Relaxed point defects in Ca4Ta6O19 (I23)

Each is one defect in a periodic cell, named by the atoms that it adds and removes. Nearby atoms may have rearranged, and its site needn't be the most stable one. Unless it was free, the lattice is the bulk crystal's, which may come from another functional.

W in place of one Ta atom (Ca32O152Ta47W, charge +1), loosely relaxed in r2SCAN:
232
Lattice="9.2567 9.2567 -9.2567 9.2567 9.2567 9.2567 9.2567 -9.2567 -9.2567" pbc="T T T"
O 18.749 2.66 -15.485
Ca 15.185 3.311 -15.184
O 16.547 1.597 -14.099
O 13.892 -1.282 -13.886
Ta 15.441 -0.004 -13.884
O 13.896 1.279 -13.884
Ta 18.524 1.546 -13.886
O 16.548 -1.602 -13.663
Ca 15.188 -3.322 -12.577
Ca 15.19 5.934 -12.576
O 18.306 2.662 -12.293
Ta 18.529 4.633 -12.334
O 12.283 -0.217 -11.916
O 15.483 0.205 -11.905
O 20.125 4.418 -11.237
O 16.929 4.849 -11.236
O 13.666 1.976 -10.858
O 14.104 7.287 -10.852
O 23.359 7.279 -10.862
O 14.067 -1.981 -10.841
Ta 13.878 0.005 -10.807
Ca 17.214 1.306 -10.57
Ca 10.562 7.945 -10.555
Ca 19.823 7.947 -10.56
O 13.893 4.632 -10.537
O 11.911 -3.141 -9.47
O 15.867 3.03 -9.478
O 11.917 6.227 -9.473
O 21.171 6.23 -9.471
W 10.804 -4.624 -9.26
O 9.303 -3.374 -9.281
O 12.591 0.006 -9.26
O 15.154 -0.008 -9.257
Ta 13.891 3.087 -9.262
O 9.262 3.349 -9.257
O 18.522 3.35 -9.262
Ta 10.809 4.629 -9.257
Ta 16.975 4.629 -9.259
Ta 20.068 4.63 -9.258
O 9.262 5.908 -9.256
O 18.522 5.908 -9.253
Ta 13.891 6.174 -9.252
Ta 23.149 6.176 -9.258
O 18.518 9.247 -9.253
O 9.26 9.258 -9.25
O 12.59 9.259 -9.252
O 9.301 -5.883 -9.24
Ta 13.978 -3.082 -9.234
O 11.907 -6.114 -9.049
O 11.918 3.032 -9.038
O 21.171 3.03 -9.04
O 15.868 6.229 -9.04
Ca 10.562 1.312 -7.959
O 13.897 4.629 -7.977
Ca 7.955 7.948 -7.951
Ca 19.828 10.554 -7.953
Ca 7.941 -1.26 -7.931
Ca 17.229 -1.275 -7.927
Ca 17.21 7.95 -7.944
Ca 10.564 10.545 -7.938
O 13.625 -1.981 -7.675
Ta 13.873 0.011 -7.714
O 14.107 1.974 -7.661
O 13.67 7.285 -7.656
O 22.932 7.283 -7.659
Ta 13.879 9.258 -7.705
Ta 23.156 9.254 -7.714
O 7.666 -4.86 -7.295
O 10.835 -4.408 -7.336
O 7.659 4.415 -7.28
O 16.928 4.41 -7.282
O 10.86 4.847 -7.28
O 20.123 4.842 -7.278
O 15.469 -0.234 -6.609
O 12.278 0.225 -6.605
O 24.751 9.036 -6.603
O 15.484 9.057 -6.608
O 12.282 9.475 -6.598
O 21.557 9.482 -6.609
Ta 9.237 -4.625 -6.162
O 9.039 -2.653 -6.238
O 18.731 2.649 -6.226
O 9.474 2.656 -6.231
Ta 9.259 4.633 -6.177
Ta 18.528 4.624 -6.183
O 9.045 6.608 -6.228
O 18.303 6.595 -6.221
O 18.742 11.908 -6.231
Ca 12.576 -3.315 -5.921
O 9.243 0.005 -5.911
O 18.507 -0.003 -5.905
Ca 5.934 3.329 -5.934
Ca 15.191 3.324 -5.939
Ca 12.583 5.93 -5.932
Ca 21.853 5.937 -5.938
O 9.268 9.259 -5.91
O 18.519 9.255 -5.909
O 11.226 -1.594 -4.853
O 20.498 7.658 -4.857
O 7.278 1.609 -4.836
O 16.533 1.596 -4.847
O 11.24 7.655 -4.844
O 16.548 10.86 -4.847
O 4.632 -4.628 -4.628
O 7.977 -4.627 -4.634
O 10.544 -4.613 -4.645
Ta 9.252 -1.54 -4.632
O 4.627 -1.277 -4.623
O 13.878 -1.283 -4.631
Ta 6.171 0.01 -4.62
Ta 12.334 0.004 -4.63
Ta 15.427 -0.007 -4.634
O 13.884 1.278 -4.631
Ta 18.508 1.541 -4.627
Ta 9.256 1.556 -4.632
O 4.627 4.626 -4.622
O 7.985 4.635 -4.624
O 10.544 4.631 -4.629
O 13.888 4.624 -4.629
O 17.233 4.629 -4.626
O 19.8 4.609 -4.615
Ta 9.266 7.711 -4.627
Ta 18.523 7.712 -4.63
O 13.896 7.978 -4.63
Ta 12.346 9.254 -4.621
Ta 15.441 9.262 -4.629
Ta 21.604 9.258 -4.636
O 13.891 10.537 -4.626
Ta 18.523 10.803 -4.629
O 7.278 -1.592 -4.405
O 16.535 -1.606 -4.416
O 11.23 1.603 -4.413
O 16.547 7.661 -4.413
O 11.241 10.855 -4.402
O 20.497 10.857 -4.415
O 9.256 0.004 -3.352
O 18.505 -0.002 -3.345
Ca 12.584 3.316 -3.331
Ca 15.183 5.945 -3.332
O 9.265 9.26 -3.348
O 18.529 9.255 -3.346
Ca 12.593 12.574 -3.321
Ca 21.836 12.583 -3.327
Ca 15.19 15.185 -3.324
Ta 9.271 4.632 -3.085
Ta 18.494 4.625 -3.098
Ta 18.516 13.882 -3.08
O 9.478 -2.65 -3.035
O 9.045 2.657 -3.029
O 18.299 2.653 -3.019
O 9.485 6.606 -3.025
O 18.75 6.595 -3.032
O 18.304 11.907 -3.029
O 3.018 -0.22 -2.651
O 12.282 -0.214 -2.655
O 15.481 0.206 -2.66
O 15.493 9.48 -2.653
O 6.211 0.237 -2.645
O 12.299 9.031 -2.648
O 10.871 4.412 -1.973
O 7.672 4.851 -1.965
O 16.921 4.857 -1.968
O 20.117 13.669 -1.976
O 16.916 14.1 -1.977
O 20.092 4.41 -1.925
O 4.364 1.985 -1.582
O 13.685 1.977 -1.605
O 14.128 7.282 -1.594
O 13.672 11.231 -1.597
Ta 4.614 -0.005 -1.542
Ta 13.882 -0.005 -1.549
Ta 13.897 9.26 -1.543
Ca 7.974 1.276 -1.329
Ca 17.202 1.258 -1.329
O 4.693 4.644 -1.28
O 13.92 4.63 -1.275
Ca 10.573 7.959 -1.304
Ca 19.817 7.97 -1.326
Ca 17.214 10.566 -1.307
O 13.889 13.885 -1.28
O 6.644 3.004 -0.231
O 15.897 3.013 -0.229
O 11.937 6.228 -0.218
O 15.866 12.284 -0.216
O 5.896 0.014 0.002
O 12.613 0.005 -0.002
O 15.173 -0.005 -0.007
Ta 4.715 3.087 -0.024
Ta 13.903 3.074 -0.006
O 9.283 3.348 -0.002
Ta 7.767 4.626 -0.001
Ta 10.839 4.629 -0.001
Ta 16.947 4.623 -0.003
O 9.284 5.907 0
Ta 13.907 6.183 0.004
O 9.262 9.262 -0.002
O 12.612 9.255 0.002
O 15.173 9.263 0.008
O 18.517 9.252 -0.006
Ta 13.892 12.34 0.001
Ta 16.971 13.885 0
O 11.935 3.028 0.219
O 15.9 6.24 0.223
O 6.648 6.253 0.231
O 15.866 15.486 0.213
O 4.689 4.617 1.281
O 13.922 4.627 1.274
Ca 10.567 10.567 1.3
O 13.893 13.887 1.28
Ta 13.882 9.264 1.55
O 4.808 1.986 1.586
O 14.13 1.975 1.592
O 13.69 7.28 1.603
O 14.101 11.236 1.605
O 7.673 4.404 1.964
O 10.87 4.846 1.973
O 15.48 9.054 2.662
O 12.283 9.471 2.655
O 9.043 6.6 3.029
Ta 9.271 4.626 3.085
Ca 5.934 3.322 3.319
Ca 12.587 5.939 3.328
O 11.229 7.654 4.412
O 4.627 4.627 4.623
O 7.985 4.626 4.623
O 10.544 4.629 4.63
Ta 9.255 7.703 4.633
Ta 12.333 9.252 4.63
O 13.877 10.541 4.634
O 11.225 10.851 4.847
Ca 12.571 12.566 5.913
O 9.473 6.603 6.233

Ti in place of one Ta atom (Ca16O76Ta23Ti, charge +1), loosely relaxed in r2SCAN:
116
Lattice="-9.2567 -9.2567 0 -9.2567 0 -9.2567 0 -9.2567 -9.2567" pbc="T T T"
O -18.488 -18.499 -18.498
Ca -17.063 -17.222 -17.286
O -13.865 -13.817 -17.222
Ca -10.486 -10.55 -17.137
O -8.987 -6.65 -15.53
O -9.463 -11.968 -15.407
Ca -12.544 -15.138 -15.198
Ca -15.111 -12.535 -15.224
O -9.27 -9.318 -15.148
O -7.282 -10.9 -14.084
O -11.225 -7.678 -14.128
O -13.903 -17.262 -13.862
O -17.23 -13.987 -13.857
O -13.91 -13.883 -13.902
O -10.705 -13.922 -13.927
O -13.895 -10.564 -13.883
Ta -6.193 -9.296 -13.898
Ta -12.346 -9.239 -13.858
Ta -9.239 -7.766 -13.947
Ta -9.261 -10.859 -13.799
O -7.289 -7.686 -13.676
O -11.238 -10.842 -13.616
Ca -15.21 -15.221 -12.647
Ca -12.732 -12.499 -12.581
O -9.198 -9.308 -12.587
Ta -9.56 -13.976 -12.429
O -9.007 -12.036 -12.272
O -9.494 -6.68 -12.292
Ta -9.287 -4.74 -12.332
O -15.493 -9.479 -11.906
O -6.222 -9.469 -11.907
O -12.304 -9.009 -11.897
O -3.03 -9.019 -11.916
O -11.007 -13.526 -11.236
O -7.652 -4.886 -11.241
O -10.85 -4.445 -11.219
O -4.373 -11.182 -10.857
O -14.123 -7.228 -10.859
O -4.795 -7.229 -10.871
O -8.294 -14.422 -10.781
O -13.67 -11.175 -10.815
Ta -13.918 -9.192 -10.79
Ta -4.643 -9.208 -10.803
Ca -10.589 -17.251 -10.568
Ca -17.244 -10.581 -10.571
Ca -7.975 -10.531 -10.598
O -13.835 -13.826 -10.534
Ca -10.6 -7.945 -10.508
O -9.153 -15.1 -9.748
O -6.58 -12.288 -9.599
O -11.812 -15.412 -9.472
O -6.607 -3.029 -9.483
O -11.925 -6.201 -9.426
Ta -10.818 -13.666 -9.264
Ta -4.548 -12.288 -9.27
O -12.617 -9.183 -9.256
O -9.231 -9.234 -9.251
O -5.905 -9.171 -9.259
O -3.335 -9.208 -9.266
Ta -4.513 -6.122 -9.29
O -9.229 -5.93 -9.264
Ta -7.692 -4.656 -9.301
Ta -13.922 -12.285 -9.246
O -15.184 -9.18 -9.244
Ta -13.945 -6.101 -9.246
Ta -10.786 -4.646 -9.23
O -9.227 -3.363 -9.24
Ti -7.603 -13.665 -9.064
O -9.244 -12.572 -9.149
O -6.614 -15.326 -9.026
O -11.893 -12.147 -8.982
O -6.518 -6.172 -9.028
O -11.861 -3.008 -9.023
Ca -7.856 -7.93 -8.03
O -4.518 -4.579 -7.979
Ca -10.476 -10.483 -7.85
O -14.133 -11.182 -7.671
O -4.873 -11.179 -7.719
Ta -13.85 -9.196 -7.702
Ta -4.59 -9.19 -7.716
O -4.362 -7.235 -7.661
O -13.708 -7.231 -7.647
O -10.714 -14.204 -7.378
O -10.782 -4.853 -7.271
O -7.61 -4.421 -7.264
O -7.607 -13.575 -7.208
O -12.289 -9.485 -6.604
O -3.041 -9.491 -6.585
O -15.481 -9.042 -6.6
O -6.197 -9.024 -6.597
O -9.012 -6.641 -6.252
O -9.521 -11.966 -6.174
Ta -9.16 -4.657 -6.196
Ta -9.203 -13.913 -6.149
Ca -3.234 -5.89 -5.997
O -9.31 -9.324 -5.918
Ca -5.827 -3.261 -5.938
O -7.311 -10.888 -4.857
O -11.254 -7.693 -4.921
Ta -9.279 -7.782 -4.699
O -4.595 -4.662 -4.662
O -4.647 -1.311 -4.666
Ta -9.309 -10.866 -4.564
Ta -12.362 -9.259 -4.613
Ta -6.206 -9.326 -4.64
O -4.654 -7.988 -4.583
O -1.282 -4.701 -4.647
O -8.078 -4.74 -4.522
O -11.271 -10.885 -4.375
O -7.317 -7.719 -4.412
Ca -5.81 -6.13 -3.487
O -9.265 -9.301 -3.344
Ca -3.342 -3.367 -3.281
O -9.645 -6.663 -3.104
O -9.044 -11.987 -3.028
O -4.565 -4.579 -1.287

Ti in place of one Ta atom (Ca16O76Ta23Ti, atomic moments summing to 0.8 μB), loosely relaxed in r2SCAN:
116
Lattice="-9.2567 -9.2567 0 -9.2567 0 -9.2567 0 -9.2567 -9.2567" pbc="T T T"
Ca -17.225 -17.213 -17.2
O -13.941 -13.879 -17.232
Ca -10.578 -10.561 -17.211
O -9.506 -11.923 -15.472
O -9.031 -6.641 -15.488
Ca -15.193 -12.635 -15.25
O -9.26 -9.269 -15.152
Ca -12.552 -15.213 -15.146
O -7.271 -10.862 -14.106
O -11.207 -7.65 -14.087
O -13.863 -17.245 -13.891
O -17.223 -13.904 -13.915
O -13.882 -13.887 -13.892
O -10.539 -13.916 -13.886
Ta -9.245 -10.82 -13.901
Ta -6.153 -9.268 -13.875
Ta -12.322 -9.226 -13.864
Ta -9.223 -7.728 -13.85
O -13.864 -10.526 -13.845
O -7.258 -7.655 -13.659
O -11.224 -10.819 -13.604
Ca -15.192 -15.168 -12.566
Ca -12.583 -12.565 -12.591
O -9.22 -9.263 -12.593
Ta -9.254 -4.624 -12.37
Ta -9.234 -13.896 -12.32
O -9.032 -11.923 -12.294
O -9.461 -6.603 -12.277
O -15.502 -9.466 -11.906
O -6.22 -9.471 -11.905
O -3.014 -9.051 -11.907
O -12.33 -8.932 -11.878
O -10.854 -4.396 -11.257
O -7.66 -14.125 -11.205
O -10.864 -13.668 -11.25
O -7.661 -4.832 -11.244
O -13.678 -11.204 -10.854
O -4.41 -11.214 -10.866
O -4.847 -7.269 -10.855
Ta -13.917 -9.246 -10.783
Ta -4.626 -9.225 -10.796
O -14.25 -7.242 -10.78
Ca -17.232 -10.572 -10.571
Ca -7.974 -10.559 -10.577
Ca -10.567 -17.184 -10.544
O -13.903 -13.877 -10.535
Ca -10.541 -7.913 -10.533
O -11.932 -15.479 -9.48
O -6.637 -12.267 -9.493
O -11.9 -6.206 -9.495
O -6.616 -3.03 -9.476
O -9.272 -15.137 -9.295
Ta -10.789 -13.9 -9.276
Ti -7.825 -13.78 -9.311
O -9.28 -12.563 -9.269
Ta -13.894 -12.339 -9.268
Ta -4.725 -12.321 -9.309
O -9.262 -9.255 -9.252
O -5.899 -9.251 -9.251
O -0.011 -9.252 -9.257
O -3.341 -9.247 -9.251
O -9.267 -5.888 -9.281
Ta -10.813 -4.557 -9.279
Ta -7.723 -4.642 -9.265
O -9.268 -3.319 -9.265
O -15.188 -9.242 -9.238
O -12.625 -9.235 -9.249
Ta -4.636 -6.169 -9.23
Ta -13.825 -6.139 -9.225
O -6.629 -15.412 -8.985
O -11.93 -12.293 -9.044
O -6.616 -6.233 -9.042
O -11.944 -3.027 -9.032
Ca -10.564 -10.584 -7.969
O -4.656 -4.625 -7.968
Ca -7.943 -7.977 -7.937
O -14.116 -11.227 -7.661
O -4.837 -11.233 -7.661
Ta -13.893 -9.262 -7.695
Ta -4.619 -9.272 -7.7
O -13.68 -7.266 -7.648
O -4.414 -7.281 -7.649
O -7.638 -13.768 -7.363
O -10.859 -14.112 -7.29
O -10.857 -4.861 -7.299
O -7.686 -4.406 -7.289
O -12.287 -9.473 -6.608
O -3.025 -9.468 -6.581
O -15.488 -9.032 -6.59
O -6.216 -9.047 -6.598
O -9.403 -11.947 -6.269
Ta -9.236 -13.94 -6.221
O -9.035 -6.622 -6.228
Ta -9.277 -4.663 -6.175
Ca -5.943 -3.345 -5.959
O -9.227 -9.271 -5.925
Ca -3.311 -5.934 -5.915
O -7.249 -10.877 -4.861
O -11.208 -7.682 -4.846
Ta -9.222 -10.823 -4.677
O -1.264 -4.653 -4.662
Ta -12.312 -9.266 -4.623
Ta -6.152 -9.273 -4.624
O -4.622 -7.966 -4.639
Ta -9.224 -7.728 -4.61
O -7.978 -4.647 -4.623
O -4.629 -4.622 -4.632
O -4.613 -1.29 -4.616
O -11.204 -10.872 -4.457
O -7.262 -7.659 -4.414
O -9.227 -9.284 -3.368
Ca -5.954 -5.907 -3.319
Ca -3.333 -3.302 -3.338
O -9.029 -11.916 -3.059
O -9.47 -6.623 -3.027
O -4.61 -4.612 -1.287

Ti in place of one Ta atom (Ca32O152Ta47Ti, charge -1), relaxed in r2SCAN:
232
Lattice="9.2567 9.2567 -9.2567 9.2567 9.2567 9.2567 9.2567 -9.2567 -9.2567" pbc="T T T"
Ca 17.215 -1.292 -17.207
O 18.727 2.64 -15.486
O 18.494 -0.005 -15.156
O 16.53 1.6 -14.098
O 13.88 -1.281 -13.878
Ta 15.428 -0.002 -13.878
O 13.879 1.276 -13.875
Ta 18.508 1.546 -13.885
O 13.888 4.623 -13.885
O 16.531 -1.604 -13.653
Ca 12.566 -5.91 -12.556
Ca 12.579 3.32 -12.58
Ca 21.829 3.327 -12.585
Ta 18.507 4.627 -12.36
O 18.29 2.649 -12.284
O 12.273 -0.227 -11.901
O 15.479 0.221 -11.903
O 20.107 4.406 -11.233
O 16.917 4.852 -11.234
O 13.657 1.976 -10.852
O 14.109 7.281 -10.861
O 23.369 7.281 -10.855
O 14.099 -1.971 -10.849
Ta 13.875 -0.003 -10.799
Ca 17.21 1.3 -10.561
Ca 10.558 -1.385 -10.515
O 13.886 4.629 -10.536
O 11.913 -3.067 -9.456
O 15.862 3.029 -9.482
O 11.909 6.23 -9.482
O 21.17 6.229 -9.478
O 9.273 -5.918 -9.258
Ti 10.789 -4.62 -9.259
O 9.276 -3.342 -9.266
Ta 13.838 -3.093 -9.257
O 9.257 -0.018 -9.253
O 15.165 0.009 -9.255
Ta 13.887 3.08 -9.254
O 9.259 3.349 -9.26
O 18.514 3.348 -9.257
Ta 10.807 4.629 -9.257
Ta 16.97 4.629 -9.259
Ta 20.062 4.629 -9.257
O 9.259 5.908 -9.255
O 18.514 5.91 -9.258
Ta 13.887 6.181 -9.262
Ta 23.145 6.178 -9.254
O 21.864 9.257 -9.254
O 24.422 9.258 -9.251
O 12.607 -0.002 -9.248
O 11.912 -6.186 -9.059
O 11.91 3.029 -9.03
O 21.17 3.029 -9.034
O 15.863 6.229 -9.036
Ca 10.559 -7.867 -8.006
Ca 10.564 1.295 -7.955
Ca 19.816 1.305 -7.953
O 13.888 4.632 -7.978
Ca 17.206 7.956 -7.954
Ta 13.895 -0.004 -7.704
O 14.111 1.98 -7.653
O 13.66 7.285 -7.663
O 22.921 7.281 -7.654
Ta 13.876 9.265 -7.715
Ta 23.139 9.262 -7.702
O 13.678 -1.969 -7.649
O 7.672 -4.844 -7.282
O 10.855 -4.423 -7.304
O 7.66 4.4 -7.283
O 16.916 4.406 -7.283
O 10.858 4.853 -7.282
O 20.107 4.852 -7.281
O 15.497 -0.215 -6.6
O 12.292 0.226 -6.601
O 15.48 9.04 -6.61
O 24.739 9.033 -6.598
O 12.274 9.487 -6.613
O 21.539 9.479 -6.598
Ta 9.297 -4.633 -6.213
O 9.042 -2.653 -6.229
O 9.486 2.65 -6.228
O 18.741 2.654 -6.228
Ta 9.259 4.625 -6.175
Ta 18.504 4.631 -6.157
O 9.027 6.6 -6.226
O 18.289 6.609 -6.231
O 18.736 11.912 -6.231
Ca 12.571 -3.354 -5.968
Ca 5.957 -5.918 -5.941
O 9.266 -0.001 -5.906
Ca 5.933 3.321 -5.928
Ca 15.197 3.326 -5.929
Ca 12.582 5.936 -5.936
Ca 21.831 5.929 -5.931
O 18.509 9.262 -5.912
O 11.243 -1.604 -4.856
O 7.289 1.599 -4.851
O 11.227 7.657 -4.857
O 20.484 7.657 -4.851
O 16.531 10.862 -4.856
O 16.545 1.605 -4.845
O 7.989 -4.626 -4.634
O 10.55 -4.632 -4.638
Ta 9.266 -1.555 -4.635
O 4.636 -1.279 -4.634
O 13.896 -1.277 -4.626
Ta 6.186 -0.002 -4.633
Ta 12.346 -0.006 -4.627
Ta 15.441 0.005 -4.623
O 4.638 1.277 -4.631
O 13.892 1.28 -4.622
Ta 9.266 1.545 -4.625
Ta 18.522 1.556 -4.625
O 4.626 4.628 -4.622
O 7.982 4.624 -4.63
O 10.54 4.628 -4.63
O 13.888 4.63 -4.628
O 17.246 4.629 -4.626
O 19.806 4.631 -4.62
Ta 9.25 7.706 -4.626
Ta 18.508 7.712 -4.63
O 13.88 7.981 -4.641
Ta 12.331 9.258 -4.641
Ta 15.428 9.26 -4.635
Ta 21.588 9.255 -4.617
O 13.879 10.537 -4.635
Ta 18.507 10.809 -4.632
O 7.288 -1.601 -4.409
O 16.545 -1.596 -4.402
O 11.241 1.597 -4.403
O 16.531 7.659 -4.414
O 11.227 10.856 -4.408
O 20.484 10.857 -4.404
O 9.267 -0.002 -3.351
O 18.5 9.263 -3.357
Ca 5.938 -3.324 -3.33
Ca 15.188 -3.321 -3.331
Ca 12.586 3.325 -3.319
Ca 5.927 5.927 -3.305
Ca 15.214 5.918 -3.319
O 9.256 9.253 -3.344
Ta 9.26 4.627 -3.077
Ta 18.516 13.889 -3.082
O 9.486 -2.653 -3.032
O 9.041 2.65 -3.027
O 18.303 2.654 -3.03
Ta 18.559 4.634 -3.045
O 9.482 6.603 -3.026
O 18.727 6.617 -3.029
O 18.288 11.914 -3.03
O 3.035 -0.222 -2.657
O 12.29 -0.226 -2.651
O 6.24 0.218 -2.656
O 12.283 9.034 -2.66
O 15.482 9.481 -2.659
O 15.491 0.225 -2.647
O 10.862 4.407 -1.98
O 20.117 4.424 -1.957
O 7.661 4.847 -1.982
O 16.928 4.841 -1.981
O 20.115 13.663 -1.975
O 16.916 14.114 -1.976
Ta 4.637 0.01 -1.553
O 4.42 1.975 -1.61
O 13.663 1.973 -1.595
O 14.109 7.281 -1.607
Ta 13.882 9.252 -1.555
O 13.662 11.232 -1.603
Ta 13.89 0.003 -1.544
Ca 1.308 -1.295 -1.304
Ca 10.56 -1.306 -1.308
Ca 7.944 1.326 -1.291
Ca 17.213 1.331 -1.302
O 4.652 4.629 -1.289
O 13.888 4.628 -1.283
Ca 10.564 7.941 -1.298
Ca 17.217 10.548 -1.309
O 13.888 13.886 -1.279
O 6.595 3.036 -0.213
O 15.862 3.036 -0.222
O 11.92 6.224 -0.219
O 15.865 12.284 -0.229
O 3.35 0.011 -0.01
O 5.908 -0.003 -0.002
O 9.254 0.002 -0.003
O 18.514 0.015 -0.004
Ta 4.574 3.099 0.001
Ta 13.908 3.088 0.002
O 9.258 3.352 -0.002
Ta 7.685 4.626 -0.001
Ta 10.808 4.631 0
Ta 17.046 4.622 -0.005
O 9.259 5.906 0.001
Ta 13.913 6.168 -0.001
O 9.254 9.25 0.003
O 12.607 9.258 -0.004
O 15.166 9.256 -0.006
Ta 13.888 12.335 -0.004
Ta 16.968 13.885 -0.001
O 11.917 3.034 0.222
O 6.597 6.222 0.212
O 15.866 6.216 0.217
O 15.865 15.486 0.226
Ca 10.562 1.316 1.297
O 4.648 4.633 1.291
O 13.891 4.629 1.285
Ca 7.943 7.931 1.292
Ca 17.208 7.926 1.298
O 13.892 13.885 1.278
Ta 13.892 9.255 1.543
O 4.842 1.976 1.591
O 14.109 1.976 1.607
O 13.669 7.283 1.596
O 14.113 11.233 1.597
O 7.661 4.412 1.982
O 10.862 4.852 1.981
O 15.492 9.036 2.648
O 12.291 9.482 2.649
O 9.039 6.608 3.028
Ta 9.259 4.631 3.077
Ca 5.93 3.329 3.303
Ca 12.59 5.93 3.317
O 9.262 9.26 3.35
O 11.241 7.658 4.401
O 4.627 4.625 4.622
O 7.982 4.636 4.629
O 10.54 4.63 4.63
Ta 9.265 7.713 4.626
Ta 12.346 9.26 4.626
O 11.243 10.86 4.849
O 9.272 9.26 5.906
O 9.487 6.608 6.228
